Relaxed structures from a DFT study of N on O's site in Ta2O5 (C2/c)

They can include metastable forms and reference structures, such as a clean host or a free molecule. Learned potentials proposed many of the starting structures, and made any amorphous part.

A periodic cell (NO119Ta48, charge +5), relaxed in r2SCAN:
168
Lattice="-12.8228 0 -0.0563 -3.7247 7.3006 -10.7666 -3.7247 -7.3006 -10.7666" pbc="T T T"
O -17.804 -0.324 -20.902
O -7.763 0.47 -20.18
O -10.569 -0.345 -19.535
O -13.116 0.336 -19.027
O -15.96 -0.249 -18.754
O -12.065 -2.064 -18.183
O -18.467 0.314 -18.239
Ta -16.599 1.223 -17.661
Ta -10.202 -1.174 -17.605
Ta -6.6 -1.193 -17.482
O -14.867 1.973 -17.502
O -8.41 -0.49 -17.448
Ta -13.108 1.205 -17.367
O -17.714 -2.137 -16.863
O -11.264 0.349 -16.871
O -17.758 2.742 -16.818
O -13.772 -0.3 -16.336
O -16.57 0.221 -16.108
O -10.22 -2.14 -16.021
O -10.199 2.693 -15.991
O -7.465 -2.315 -15.883
O -6.203 -0.203 -15.57
O -12.726 -2.774 -15.502
O -12.749 2.087 -15.488
Ta -17.182 3.828 -15.072
Ta -17.22 -1.249 -14.987
Ta -10.896 -3.656 -14.923
O -9.236 0.371 -14.898
Ta -10.957 1.25 -14.912
O -15.522 2.936 -14.874
O -9.099 -4.367 -14.84
O -15.5 -1.987 -14.809
Ta -13.748 3.697 -14.751
Ta -13.727 -1.232 -14.724
Ta -7.312 -3.817 -14.633
Ta -7.741 -0.657 -14.587
N -6.976 2.439 -14.602
O -11.937 -0.34 -14.162
O -11.898 4.525 -14.189
O -5.553 -2.682 -14.087
O -5.761 2.301 -14.092
O -7.858 2.684 -13.772
O -14.422 -4.596 -13.655
O -14.446 0.297 -13.68
O -14.429 5.164 -13.653
O -8.15 -2.183 -13.479
O -17.354 -0.166 -13.478
O -17.345 -5.091 -13.413
O -10.904 -2.687 -13.355
O -17.289 4.625 -13.418
O -10.878 2.153 -13.319
O -7.098 0.093 -12.905
O -7.025 -4.498 -12.784
O -13.411 -2.079 -12.808
O -13.395 2.801 -12.825
O -6.997 5.152 -12.834
Ta -11.562 3.699 -12.261
Ta -11.562 -6.056 -12.228
Ta -5.12 -3.614 -12.187
Ta -11.58 -1.197 -12.227
Ta -5.196 1.174 -12.171
O -16.277 1.919 -12.188
O -9.732 4.323 -12.2
Ta -5.146 6.1 -12.215
O -9.782 -5.358 -12.12
Ta -14.418 -3.645 -12.089
O -16.197 -2.896 -12.147
O -9.792 -0.519 -12.068
Ta -14.454 1.274 -12.122
Ta -14.43 6.139 -12.072
Ta -8.038 -6.111 -11.989
Ta -7.972 3.766 -11.82
Ta -8.106 -1.32 -11.656
O -12.595 -4.514 -11.478
O -12.605 0.363 -11.512
O -12.57 5.226 -11.495
O -6.212 -2.132 -11.377
O -6.194 2.732 -11.433
O -15.122 -5.108 -10.951
O -15.122 -0.258 -11.046
O -8.662 2.119 -10.981
O -15.088 4.615 -10.97
O -8.774 -2.85 -10.852
O -8.686 6.993 -10.931
O -11.563 -7.024 -10.657
O -11.572 -2.167 -10.653
O -11.549 2.746 -10.673
O -5.178 5.096 -10.661
O -5.151 -4.618 -10.637
O -5.179 0.205 -10.643
O -14.075 2.088 -10.171
O -7.668 -5.245 -10.077
O -14.075 -2.763 -10.129
O -7.688 4.529 -10.097
O -7.675 -0.356 -10.02
Ta -12.199 1.242 -9.625
Ta -12.233 6.074 -9.571
Ta -5.798 -6.109 -9.517
Ta -12.257 -3.642 -9.547
Ta -15.085 -1.193 -9.482
O -10.446 0.516 -9.461
Ta -5.733 3.612 -9.484
Ta -15.102 -6.085 -9.398
O -10.494 -4.422 -9.386
O -4.012 -1.979 -9.385
Ta -5.781 -1.3 -9.432
O -4.006 2.88 -9.423
Ta -15.049 3.626 -9.423
O -10.462 5.364 -9.444
Ta -8.698 1.292 -9.306
Ta -8.728 6.146 -9.271
Ta -8.729 -3.812 -9.205
O -13.277 -5.184 -8.774
O -13.237 -0.326 -8.839
O -6.828 2.104 -8.784
O -13.271 4.538 -8.806
O -6.811 -2.805 -8.723
O -2.937 0.287 -8.293
O -9.361 2.762 -8.263
O -9.318 -2.179 -8.244
O -2.997 5.07 -8.202
O -2.946 -4.646 -8.119
O -12.241 -2.662 -7.973
O -12.234 2.159 -8.005
O -5.815 -5.154 -7.929
O -5.79 -0.265 -7.918
O -5.808 4.614 -7.942
O -14.732 -2.023 -7.511
O -14.735 2.772 -7.463
O -8.328 -4.54 -7.361
O -8.309 0.373 -7.43
Ta -12.787 -1.043 -6.983
Ta -12.896 3.625 -6.889
Ta -6.428 -3.655 -6.809
O -11.05 -0.422 -6.787
Ta -6.476 1.266 -6.822
O -4.698 1.979 -6.76
O -11.142 4.391 -6.764
Ta -2.784 -3.47 -6.709
Ta -9.261 -1.207 -6.681
Ta -2.94 1.226 -6.716
O -4.642 -3.036 -6.628
Ta -9.369 3.702 -6.643
O -7.475 -2.086 -6.098
O -13.903 0.375 -6.148
O -7.507 2.801 -6.1
O -10.011 -2.679 -5.574
O -3.596 -0.248 -5.566
O -10.017 2.174 -5.572
O -12.854 -2.066 -5.356
O -6.479 0.293 -5.258
O -12.903 2.699 -5.297
O -2.581 -2.743 -4.756
O -2.611 2.138 -4.764
O -8.981 -0.338 -4.737
Ta -13.528 1.187 -4.189
O -5.37 -1.932 -4.066
Ta -7.138 -1.207 -4.146
O -11.783 0.486 -4.071
Ta -3.622 -1.173 -3.973
Ta -9.991 1.204 -4.002
O -1.771 -0.329 -3.394
O -8.182 2.098 -3.41
O -4.273 0.295 -2.849
O -7.161 -0.259 -2.57
O -9.675 0.359 -2.048
O -12.485 -0.481 -1.401
O -2.446 0.329 -0.696

A periodic cell (NO49Ta20, charge +5), relaxed in r2SCAN:
70
Lattice="6.4114 -7.3006 0.0282 -7.7548 -2.4335 5.341 -5.068 -7.3006 -5.3974" pbc="T T T"
Ta -0.717 -13.414 -4.15
Ta -3.664 -11.01 -4.059
Ta -3.481 -6.309 -4.098
O -5.337 -6.729 -4.03
O -1.84 -10.139 -3.527
O -1.796 -14.94 -3.358
O -4.315 -9.445 -3.01
O -0.787 -7.639 -2.685
O -0.749 -12.429 -2.588
O -7.162 -9.969 -2.544
O -3.328 -11.809 -2.085
O 3.149 -9.379 -2.134
O -3.327 -6.903 -2.123
O 0.04 -9.933 -1.594
Ta -1.348 -6.243 -1.628
Ta -1.566 -11.011 -1.527
Ta -7.773 -8.461 -1.395
Ta -4.293 -8.541 -1.411
O -6.04 -7.731 -1.376
O 0.357 -5.432 -1.385
O -6.063 -12.586 -1.337
Ta -4.317 -13.32 -1.174
Ta 2.143 -6.102 -1.229
Ta 1.739 -9.619 -0.964
O -4.896 -4.565 -1.045
O -8.849 -11.864 -0.807
O -2.532 -9.403 -0.76
O -2.47 -14.26 -0.693
O 3.964 -6.995 -0.695
O -2.806 -4.734 -0.607
N -4.027 -5.186 -0.423
O -5.037 -10.006 -0.321
O 1.435 -2.846 -0.316
O 1.49 -7.844 -0.242
O -4.995 -14.815 -0.119
O -1.451 -7.081 0.018
O -1.57 -2.262 0.016
O -7.888 -14.35 0.061
O -1.407 -11.873 0.101
O -7.848 -9.517 0.109
O -10.361 -10.191 0.5
O -3.894 -12.449 0.624
O -3.968 -7.693 0.595
O 2.408 -5.323 0.657
O -4.065 -2.776 0.754
Ta -8.43 -11.16 1.076
Ta -2.057 -8.567 1.138
O -6.684 -6.768 1.18
Ta -8.485 -6.058 1.178
O -6.661 -11.743 1.288
Ta -4.92 -10.861 1.281
O -0.275 -9.218 1.294
O -0.392 -4.38 1.285
Ta -2.118 -3.62 1.32
Ta -4.893 -6.29 1.526
Ta 1.412 -8.416 1.791
O -3.105 -10.09 1.942
O -9.657 -7.591 1.979
O -3.131 -5.226 1.991
O -5.606 -4.582 2.293
O -5.644 -9.496 2.514
O 0.667 -6.89 2.533
O -2.115 -7.582 2.733
O -8.479 -5.148 2.768
O -4.657 -6.996 3.29
O -4.65 -2.088 3.378
Ta -2.688 -10.921 3.869
Ta -2.665 -6.12 3.871
O -0.945 -10.243 4.031
Ta -5.632 -3.815 3.968

A periodic cell (NO49Ta20, charge +5), relaxed in r2SCAN:
70
Lattice="6.4114 -7.3006 0.0282 -7.7548 -2.4335 5.341 -5.068 -7.3006 -5.3974" pbc="T T T"
Ta -0.776 -13.417 -4.091
O -5.426 -6.884 -4.098
Ta -3.697 -11.001 -4
Ta -3.701 -6.154 -3.97
O -1.721 -10.046 -3.461
O -1.814 -14.974 -3.386
O -4.255 -9.486 -2.898
O 2.099 -11.969 -2.753
O -7.156 -10 -2.596
O -0.765 -12.459 -2.511
O -0.766 -7.599 -2.507
O 3.145 -9.354 -2.077
O -3.206 -11.807 -2.038
O -3.26 -6.983 -2.046
Ta -1.426 -10.742 -1.746
Ta -7.795 -8.475 -1.533
O -6.045 -7.754 -1.441
Ta -1.449 -6.14 -1.389
Ta -4.203 -13.401 -1.347
O -5.941 -12.594 -1.297
Ta 2.23 -10.792 -1.34
O 0.364 -10.323 -1.298
Ta -4.289 -8.505 -1.326
O 0.319 -5.377 -1.34
Ta 2.024 -6.21 -1.092
O -2.382 -14.181 -0.681
O -8.791 -11.808 -0.722
O -2.417 -9.429 -0.66
O 3.965 -6.969 -0.659
O -2.648 -4.633 -0.637
O -4.973 -9.966 -0.221
O 1.422 -7.73 -0.16
O 1.473 -2.75 -0.182
O -4.874 -14.817 -0.11
O -1.48 -2.205 0.041
O -1.102 -12.013 0.109
O -7.795 -9.327 0.14
O -7.774 -14.334 0.22
O -1.419 -7.049 0.202
N -6.431 -5.328 0.197
O -10.343 -10.082 0.608
O -3.984 -7.573 0.622
O -3.893 -12.423 0.671
O 2.452 -5.259 0.7
O -4.03 -2.925 0.656
O -6.621 -6.393 0.919
Ta -8.464 -10.81 1.15
Ta -2.085 -3.602 1.193
O -6.734 -11.638 1.309
Ta -2.068 -8.532 1.281
Ta -8.868 -6.141 1.275
O -0.361 -4.429 1.282
Ta -5.029 -10.798 1.401
O -0.35 -9.317 1.404
Ta 1.421 -8.65 1.504
Ta -4.627 -6.226 1.854
O -3.125 -10.062 2.009
O -9.562 -7.683 2.042
O -3.048 -5.236 2.061
O -5.638 -9.341 2.491
O 0.753 -7.062 2.504
O -5.59 -4.636 2.477
O -8.472 -5.113 2.731
O -2.159 -7.532 2.852
O -4.593 -2.113 3.346
O -4.614 -6.984 3.503
Ta -2.694 -10.831 3.893
O -0.939 -10.207 4.042
Ta -2.578 -6.033 4.108
Ta -5.592 -3.686 4.113

A periodic cell (NO49Ta20, charge +4, atomic moments summing to 0.8 μB), relaxed in r2SCAN:
70
Lattice="6.4114 -7.3006 0.0282 -7.7548 -2.4335 5.341 -5.068 -7.3006 -5.3974" pbc="T T T"
Ta -0.771 -13.397 -4.154
O -5.414 -6.832 -4.123
Ta -3.7 -11.034 -4.043
Ta -3.7 -6.062 -3.927
O -1.778 -14.965 -3.394
O -1.689 -10.079 -3.384
O -4.251 -9.489 -2.964
O 2.063 -11.953 -2.726
O -7.173 -10.015 -2.59
O -0.755 -7.567 -2.578
O -0.754 -12.497 -2.516
O -3.235 -11.806 -2.063
O 3.142 -9.353 -2.07
O -3.256 -7 -2.078
Ta -1.4 -10.865 -1.66
Ta -7.782 -8.452 -1.507
O -6.03 -12.639 -1.365
Ta -4.259 -8.552 -1.384
O -6.015 -7.783 -1.427
Ta -1.444 -6.113 -1.429
Ta -4.237 -13.345 -1.278
Ta 2.233 -10.758 -1.297
O 0.37 -10.287 -1.333
O 0.319 -5.395 -1.321
Ta 2.055 -6.203 -1.198
O -8.857 -11.807 -0.754
O -2.367 -14.185 -0.696
O -2.428 -9.459 -0.683
O 3.95 -6.975 -0.678
O -2.651 -4.63 -0.667
O -4.967 -10.016 -0.271
O 1.413 -7.682 -0.176
O 1.473 -2.762 -0.232
O -4.904 -14.788 -0.101
O -7.854 -14.316 0.107
O -7.833 -9.423 0.087
O -1.445 -7.075 0.133
O -1.509 -2.23 0.086
O -0.88 -11.829 0.418
O -3.745 -12.41 0.615
O -10.39 -10.077 0.563
O -3.981 -7.645 0.578
O -3.997 -2.833 0.641
O 2.449 -5.259 0.677
N -6.038 -4.581 0.836
Ta -8.398 -10.916 1.167
Ta -2.054 -8.571 1.236
O -6.671 -11.668 1.305
Ta -4.905 -10.885 1.33
O -6.742 -6.908 1.333
Ta -8.56 -6.199 1.28
O -0.38 -4.423 1.275
Ta -2.164 -3.684 1.254
O -0.315 -9.249 1.412
Ta 1.454 -8.535 1.496
Ta -4.94 -6.399 1.611
O -3.099 -10.084 1.993
O -9.547 -7.654 1.996
O -3.289 -5.209 1.98
O -5.917 -4.463 2.194
O -5.59 -9.423 2.462
O 0.795 -7.024 2.554
O -2.192 -7.531 2.776
O -8.536 -5.159 2.805
O -4.598 -2.122 3.326
O -4.721 -6.933 3.399
Ta -2.711 -10.92 3.935
Ta -2.705 -6.046 3.943
O -0.962 -10.214 4.051
Ta -5.601 -3.57 4.229

A periodic cell (NO49Ta20, charge +5), relaxed in HSE06:
70
Lattice="6.4114 -7.3006 0.0282 -7.7548 -2.4335 5.341 -5.068 -7.3006 -5.3974" pbc="T T T"
Ta -0.707 -13.476 -4.085
Ta -3.63 -10.954 -3.951
O -5.367 -6.825 -4.035
Ta -3.663 -5.939 -3.923
O -1.814 -14.964 -3.389
O -1.766 -10.07 -3.393
O -4.318 -9.437 -2.982
O 2.082 -11.86 -2.751
O -7.159 -9.929 -2.664
O -0.781 -12.457 -2.57
O -0.77 -7.523 -2.569
O -3.312 -11.828 -2.083
O 3.107 -9.236 -2.08
O -3.26 -6.928 -2.064
Ta -1.407 -10.948 -1.493
Ta -7.792 -8.486 -1.465
Ta -1.433 -6.018 -1.502
Ta -4.316 -13.394 -1.374
O -6.117 -12.714 -1.402
Ta -4.235 -8.48 -1.43
O -6.033 -7.797 -1.356
O 0.37 -5.41 -1.365
Ta 2.242 -10.688 -1.314
O 0.38 -10.356 -1.261
Ta 2.025 -6.257 -0.894
O -2.508 -14.268 -0.755
O -8.861 -11.845 -0.669
O -2.449 -9.365 -0.749
O 3.941 -6.962 -0.687
O -2.575 -4.506 -0.683
O -4.98 -14.84 -0.179
O -4.974 -9.918 -0.203
O 1.367 -7.79 -0.166
O 1.471 -2.762 -0.205
O -1.422 -2.064 0.026
O -7.873 -14.385 0.109
O -1.502 -11.873 0.097
O -7.864 -9.492 0.073
O -1.421 -6.988 0.082
O -3.917 -7.641 0.513
O -4.004 -12.491 0.574
O -10.379 -10.047 0.648
O -3.968 -2.808 0.605
O 2.418 -5.288 0.708
Ta -2.006 -8.478 1.117
Ta -8.614 -6.024 1.128
Ta -1.99 -3.464 1.107
O -6.906 -6.847 1.154
Ta -8.428 -10.973 1.255
Ta -4.893 -10.96 1.274
O -0.328 -4.356 1.271
O -6.675 -11.624 1.38
O -0.335 -9.298 1.376
Ta 1.427 -8.627 1.577
N -4.588 -4.931 1.593
Ta -5.317 -7.549 1.715
O -3.15 -10.006 1.945
O -9.576 -7.586 1.966
O -3.368 -4.951 2.07
O -5.647 -9.254 2.424
O -5.455 -4.585 2.367
O 0.715 -7.06 2.467
O -2.265 -7.474 2.672
O -8.585 -5.079 2.722
O -4.612 -2.175 3.311
O -4.749 -6.982 3.39
Ta -2.667 -10.804 3.781
O -0.899 -10.236 3.951
Ta -2.787 -6.119 3.986
Ta -5.566 -3.582 4.393

A periodic cell (NO49Ta20, charge +4, net moment 1 μB), relaxed in HSE06:
70
Lattice="6.4114 -7.3006 0.0282 -7.7548 -2.4335 5.341 -5.068 -7.3006 -5.3974" pbc="T T T"
Ta -0.708 -13.397 -4.136
Ta -3.465 -6.282 -4.055
Ta -3.646 -10.99 -4.034
O -5.327 -6.678 -3.994
O -1.847 -10.114 -3.493
O -1.791 -14.921 -3.335
O -4.308 -9.455 -2.946
O -0.825 -7.578 -2.693
O -0.765 -12.407 -2.588
O -7.193 -9.962 -2.568
O -3.324 -11.814 -2.065
O 3.149 -9.365 -2.114
O -3.308 -6.924 -2.106
O 0.009 -9.89 -1.565
Ta -1.378 -6.209 -1.559
Ta -1.56 -11.002 -1.513
Ta -7.779 -8.481 -1.41
Ta -4.282 -8.531 -1.371
O -6.047 -7.768 -1.357
O 0.362 -5.467 -1.356
O -6.062 -12.634 -1.31
Ta -4.304 -13.336 -1.16
Ta 2.151 -6.107 -1.224
O -4.758 -4.495 -1.134
Ta 1.74 -9.732 -0.973
O -8.857 -11.861 -0.753
O -2.472 -14.267 -0.675
O -2.549 -9.416 -0.713
O 3.98 -6.996 -0.663
O -2.718 -4.837 -0.455
O -5.034 -9.988 -0.267
N -4.039 -5.151 -0.314
O 1.447 -2.811 -0.26
O 1.53 -7.893 -0.231
O -4.978 -14.807 -0.081
O -1.402 -7.143 0.023
O -1.571 -2.271 0.016
O -7.914 -14.35 0.073
O -1.41 -11.874 0.103
O -7.864 -9.522 0.094
O -10.369 -10.152 0.524
O -3.891 -12.44 0.628
O -3.942 -7.669 0.626
O 2.401 -5.311 0.659
O -4.06 -2.773 0.769
Ta -8.434 -11.119 1.118
Ta -2.055 -8.566 1.171
O -6.669 -6.719 1.189
Ta -8.479 -6.053 1.184
O -6.668 -11.703 1.325
Ta -4.919 -10.855 1.312
O -0.283 -9.211 1.349
O -0.379 -4.35 1.309
Ta -2.114 -3.644 1.301
Ta -4.876 -6.225 1.491
Ta 1.421 -8.401 1.746
O -3.11 -10.091 1.972
O -9.662 -7.566 2.007
O -3.119 -5.215 2.08
O -5.602 -4.584 2.361
O -5.629 -9.497 2.539
O 0.692 -6.901 2.554
O -2.115 -7.583 2.755
O -8.489 -5.139 2.762
O -4.656 -7.004 3.277
O -4.654 -2.083 3.361
Ta -2.698 -10.927 3.89
Ta -2.679 -6.12 3.882
Ta -5.618 -3.781 4.002
O -0.955 -10.275 4.053

A periodic cell (NO49Ta20, charge +3), relaxed in HSE06 with forces of up to 0.22 eV/Å left:
70
Lattice="6.4114 -7.3006 0.0282 -7.7548 -2.4335 5.341 -5.068 -7.3006 -5.3974" pbc="T T T"
Ta -0.8 -13.379 -4.164
O -5.434 -6.806 -4.114
Ta -3.748 -11.024 -4.002
Ta -3.694 -6.136 -3.956
O -1.736 -10.016 -3.454
O -1.8 -14.942 -3.378
O -4.267 -9.511 -2.851
O 2.068 -11.99 -2.72
O -0.789 -12.417 -2.588
O -7.206 -9.994 -2.62
O -0.791 -7.546 -2.569
O -3.231 -11.799 -2.057
O 3.133 -9.412 -2.063
O -3.276 -6.997 -2.048
Ta -1.424 -10.738 -1.772
Ta -7.805 -8.451 -1.555
O 0.334 -10.139 -1.485
O -6.04 -7.782 -1.432
Ta -1.477 -6.126 -1.391
Ta -4.216 -13.34 -1.254
O -6.006 -12.648 -1.325
Ta 2.131 -10.83 -1.307
Ta -4.292 -8.526 -1.303
O 0.291 -5.422 -1.296
Ta 2.032 -6.201 -1.17
O -2.346 -14.157 -0.677
O -8.834 -11.791 -0.716
O -2.42 -9.463 -0.659
O 3.935 -6.991 -0.652
O -2.67 -4.636 -0.643
O -4.952 -9.974 -0.175
O -4.874 -14.778 -0.059
O 1.416 -7.66 -0.101
O 1.451 -2.712 -0.119
O -0.505 -12.05 -0.017
N -5.717 -4.901 0.001
O -1.534 -2.259 0.045
O -7.865 -14.322 0.094
O -7.828 -9.352 0.082
O -1.452 -7.075 0.158
O -3.735 -12.405 0.619
O -10.353 -10.046 0.625
O -3.984 -7.589 0.629
O 2.419 -5.24 0.692
O -4.056 -2.859 0.658
Ta -8.441 -10.811 1.13
Ta -2.207 -3.689 1.232
O -6.709 -11.612 1.26
Ta -2.115 -8.532 1.283
Ta -8.576 -6.242 1.291
O -0.418 -4.398 1.294
Ta -4.942 -10.919 1.387
O -0.364 -9.259 1.407
O -6.752 -6.866 1.404
Ta 1.394 -8.57 1.523
Ta -4.983 -6.297 1.702
O -3.137 -10.048 2.021
O -9.554 -7.625 2.047
O -3.187 -5.239 2.025
O -5.627 -9.479 2.534
O 0.793 -7.041 2.604
O -5.627 -4.62 2.559
O -8.49 -5.066 2.693
O -2.153 -7.532 2.821
O -4.684 -7.005 3.433
O -4.612 -2.089 3.358
Ta -2.737 -10.923 3.926
Ta -2.685 -6.017 3.968
O -0.991 -10.243 4.077
Ta -5.622 -3.654 4.124

A periodic cell (NO49Ta20, charge +2, net moment 1 μB), relaxed in HSE06:
70
Lattice="6.4114 -7.3006 0.0282 -7.7548 -2.4335 5.341 -5.068 -7.3006 -5.3974" pbc="T T T"
Ta -0.791 -13.408 -4.167
O -5.417 -6.807 -4.111
Ta -3.693 -11.004 -3.977
Ta -3.678 -6.124 -3.941
O -1.793 -14.951 -3.381
O -1.733 -10.054 -3.385
O -4.264 -9.511 -2.827
O 2.076 -11.983 -2.726
O -0.777 -12.429 -2.62
O -7.196 -9.998 -2.612
O -0.783 -7.542 -2.569
O -3.225 -11.82 -2.028
O 3.122 -9.429 -2.044
O -3.272 -6.995 -2.046
Ta -1.403 -10.833 -1.644
O 0.336 -10.135 -1.48
Ta -7.832 -8.479 -1.514
O -6.053 -7.81 -1.414
Ta -1.469 -6.115 -1.406
Ta -4.26 -13.35 -1.259
O -6.043 -12.672 -1.349
Ta 2.094 -10.874 -1.269
Ta -4.301 -8.524 -1.283
O 0.297 -5.4 -1.309
Ta 2.062 -6.122 -1.221
O -2.373 -14.191 -0.678
O -8.852 -11.809 -0.702
O 3.935 -6.988 -0.674
O -2.429 -9.477 -0.649
O -2.669 -4.646 -0.633
O -4.958 -9.975 -0.151
O -4.888 -14.788 -0.065
O 1.431 -7.595 -0.1
O 1.458 -2.692 -0.091
O -0.616 -12.014 -0.024
N -5.708 -4.927 -0.016
O -1.505 -2.256 0.046
O -7.868 -14.341 0.074
O -7.842 -9.41 0.086
O -1.44 -7.072 0.139
O -3.749 -12.404 0.611
O -10.351 -10.053 0.648
O -3.967 -7.573 0.62
O 2.44 -5.223 0.682
O -4.013 -2.815 0.659
Ta -8.468 -10.881 1.171
Ta -2.166 -3.673 1.237
O -6.715 -11.635 1.265
Ta -2.107 -8.536 1.268
Ta -8.538 -6.207 1.256
O -0.382 -4.377 1.313
Ta -4.95 -10.94 1.404
O -0.35 -9.235 1.389
O -6.747 -6.868 1.403
Ta 1.419 -8.542 1.476
Ta -4.995 -6.186 1.562
O -3.142 -10.046 2.018
O -9.532 -7.604 2.026
O -3.19 -5.217 1.999
O -5.639 -9.492 2.539
O 0.793 -7.041 2.6
O -5.635 -4.622 2.599
O -8.49 -5.059 2.683
O -2.149 -7.535 2.802
O -4.676 -6.976 3.377
O -4.612 -2.084 3.366
Ta -2.755 -10.934 3.911
Ta -2.745 -6.042 3.948
O -1.007 -10.24 4.071
Ta -5.634 -3.625 4.127

A periodic cell (NO49Ta20, charge +1), relaxed in HSE06:
70
Lattice="6.4114 -7.3006 0.0282 -7.7548 -2.4335 5.341 -5.068 -7.3006 -5.3974" pbc="T T T"
Ta -0.792 -13.398 -4.115
O -5.422 -6.782 -4.066
Ta -3.68 -10.961 -3.996
Ta -3.654 -6.098 -3.963
O -1.797 -14.934 -3.364
O -1.816 -10.082 -3.405
O 2.091 -11.861 -2.864
O -4.31 -9.485 -2.837
O -0.797 -12.436 -2.557
O -0.776 -7.65 -2.555
O -7.176 -9.975 -2.549
O -3.29 -6.988 -2.067
O -3.316 -11.832 -2.047
O 3.144 -9.389 -2.017
Ta -1.545 -10.958 -1.459
Ta -1.411 -6.237 -1.523
Ta 2.009 -10.826 -1.351
Ta -7.875 -8.476 -1.434
O -6.089 -7.807 -1.369
O 0.303 -5.396 -1.385
Ta -4.308 -13.386 -1.265
O -6.073 -12.68 -1.335
O 0.249 -10.254 -1.319
Ta -4.322 -8.506 -1.284
Ta 2.095 -6.074 -1.247
O -2.465 -14.249 -0.677
O -8.868 -11.837 -0.715
O -2.49 -9.395 -0.7
O 3.942 -6.969 -0.665
O -2.855 -4.791 -0.508
O -4.953 -14.879 -0.16
O -4.985 -10.014 -0.178
N -4.25 -5.161 -0.218
O 1.447 -2.698 -0.155
O 1.431 -7.556 -0.137
O -1.498 -2.265 0.042
O -7.892 -14.341 0.105
O -1.506 -11.872 0.118
O -7.878 -9.459 0.115
O -1.459 -7.068 0.106
O -10.369 -10.07 0.624
O -3.948 -12.507 0.672
O -3.951 -7.711 0.686
O 2.429 -5.204 0.67
O -3.961 -2.722 0.655
Ta -8.541 -11.028 1.146
Ta -2.116 -8.552 1.241
O -6.68 -6.636 1.169
Ta -8.526 -6.077 1.227
O -6.756 -11.655 1.331
O -0.335 -9.221 1.345
O -0.392 -4.329 1.291
Ta -2.169 -3.612 1.313
Ta -4.97 -10.948 1.385
Ta 1.43 -8.514 1.438
Ta -4.88 -6.108 1.433
O -3.134 -10.096 1.991
O -9.542 -7.624 2.017
O -3.083 -5.193 2.083
O -5.631 -9.473 2.536
O -5.594 -4.574 2.49
O 0.77 -7.027 2.567
O -2.118 -7.582 2.809
O -8.512 -5.127 2.776
O -4.622 -6.956 3.291
O -4.619 -2.087 3.35
Ta -2.787 -10.923 3.92
Ta -2.752 -6.102 3.932
O -1.011 -10.252 4.026
Ta -5.646 -3.633 4.065

A periodic cell (NO49Ta20, net moment 1 μB), relaxed in HSE06:
70
Lattice="6.4114 -7.3006 0.0282 -7.7548 -2.4335 5.341 -5.068 -7.3006 -5.3974" pbc="T T T"
Ta -0.781 -13.402 -4.123
O -5.412 -6.783 -4.063
Ta -3.65 -10.97 -3.967
Ta -3.638 -6.096 -3.972
O -1.794 -14.941 -3.379
O -1.793 -10.077 -3.383
O 2.132 -11.868 -2.876
O -4.29 -9.482 -2.826
O -0.79 -12.432 -2.572
O -7.21 -10.002 -2.613
O -0.797 -7.567 -2.575
O -3.289 -11.833 -2.027
O 3.154 -9.358 -2.02
O -3.297 -6.961 -2.041
Ta -7.865 -8.512 -1.47
Ta -1.445 -6.086 -1.453
O -6.076 -12.692 -1.365
Ta -1.469 -10.947 -1.445
O -6.086 -7.842 -1.385
Ta -4.303 -13.382 -1.284
Ta 2.111 -10.914 -1.307
O 0.326 -10.28 -1.332
Ta -4.302 -8.497 -1.282
O 0.325 -5.39 -1.348
Ta 2.104 -6.083 -1.237
O -2.46 -14.265 -0.701
O -8.868 -11.834 -0.719
O -2.458 -9.395 -0.701
O 3.948 -6.967 -0.66
O -2.517 -4.557 -0.706
O -4.95 -14.884 -0.173
O -4.953 -9.992 -0.154
N -4.913 -5.173 -0.198
O 1.442 -7.574 -0.129
O 1.453 -2.701 -0.12
O -7.869 -14.34 0.097
O -1.462 -11.907 0.112
O -7.878 -9.476 0.083
O -1.465 -7.041 0.106
O -1.459 -2.192 0.097
O -10.371 -10.08 0.626
O -3.95 -2.75 0.644
O -3.959 -12.507 0.653
O -3.951 -7.654 0.668
O 2.443 -5.214 0.696
Ta -8.54 -10.977 1.209
Ta -2.112 -8.537 1.243
Ta -8.551 -6.097 1.215
Ta -2.152 -3.677 1.239
O -6.751 -11.634 1.319
O -0.335 -9.22 1.336
O -6.767 -6.783 1.296
O -0.358 -4.342 1.324
Ta -4.97 -10.951 1.402
Ta 1.441 -8.537 1.431
Ta -4.991 -6.156 1.458
O -3.125 -10.068 1.981
O -9.545 -7.643 1.957
O -3.137 -5.216 2.006
O -5.63 -9.46 2.533
O -5.643 -4.631 2.544
O 0.78 -7.038 2.555
O -2.123 -7.562 2.796
O -8.538 -5.13 2.764
O -4.633 -2.105 3.336
O -4.616 -6.983 3.386
Ta -2.791 -10.942 3.931
Ta -2.783 -6.079 3.936
O -1.006 -10.258 4.018
Ta -5.649 -3.642 4.089
